Relaxed crystal structures

ErNi2Ge2 (I4/mmm), relaxed in r2SCAN:
{"group": "I4/mmm", "cell": {"a": 4.024, "c": 9.662}, "sites": [["Er", "2a", 0, 0, 0], ["Ni", "4d", 0, 0.5, 0.25], ["Ge", "4e", 0, 0, 0.3712]]}

ErNi2Si2 (I4/mmm), relaxed in r2SCAN:
{"group": "I4/mmm", "cell": {"a": 3.915, "c": 9.457}, "sites": [["Er", "2a", 0, 0, 0], ["Ni", "4d", 0, 0.5, 0.25], ["Si", "4e", 0, 0, 0.3737]]}

ErAl2Ge2 (P-3m1), relaxed in r2SCAN:
{"group": "P-3m1", "cell": {"a": 4.226, "c": 6.553}, "sites": [["Er", "1a", 0, 0, 0], ["Al", "2d", "1/3", "2/3", 0.6453], ["Ge", "2d", "1/3", "2/3", 0.2564]]}

ErNi2Si2 (P4/nmm), relaxed in r2SCAN:
{"group": "P4/nmm", "origin": 2, "cell": {"a": 3.899, "c": 9.455}, "sites": [["Er", "2c", 0.25, 0.25, 0.2507], ["Ni", "2a", 0.75, 0.25, 0], ["Si", "2b", 0.75, 0.25, 0.5], ["Si", "2c", 0.25, 0.25, 0.87], ["Ni", "2c", 0.25, 0.25, 0.6274]]}

ErFe2Si2 (I4/mmm), relaxed in r2SCAN:
{"group": "I4/mmm", "cell": {"a": 3.83, "c": 10.416}, "sites": [["Er", "2a", 0, 0, 0], ["Fe", "4d", 0, 0.5, 0.25], ["Si", "4e", 0, 0, 0.3866]]}

ErGa2Al2 (I4/mmm), relaxed in r2SCAN:
{"group": "I4/mmm", "cell": {"a": 4.079, "c": 11.116}, "sites": [["Er", "2a", 0, 0, 0], ["Al", "4d", 0, 0.5, 0.25], ["Ga", "4e", 0, 0, 0.3912]]}

ErZn2Si2 (I4/mmm), relaxed in r2SCAN:
{"group": "I4/mmm", "cell": {"a": 3.976, "c": 10.781}, "sites": [["Er", "2a", 0, 0, 0], ["Zn", "4d", 0, 0.5, 0.25], ["Si", "4e", 0, 0, 0.3915]]}

ErBe2Si2 (I4/mmm), relaxed in r2SCAN:
{"group": "I4/mmm", "cell": {"a": 3.841, "c": 9.797}, "sites": [["Er", "2a", 0, 0, 0], ["Be", "4d", 0, 0.5, 0.25], ["Si", "4e", 0, 0, 0.378]]}

ErFe2B2 (I4/mmm), relaxed in PBEsol:
{"group": "I4/mmm", "cell": {"a": 3.534, "c": 9.174}, "sites": [["Er", "2a", 0, 0, 0], ["Fe", "4d", 0, 0.5, 0.25], ["B", "4e", 0, 0, 0.3509]]}

ErFe2B2 (I4/mmm), no spin, relaxed in r2SCAN:
{"group": "I4/mmm", "cell": {"a": 3.581, "c": 9.193}, "sites": [["Er", "2a", 0, 0, 0], ["Fe", "4d", 0, 0.5, 0.25], ["B", "4e", 0, 0, 0.3405]]}
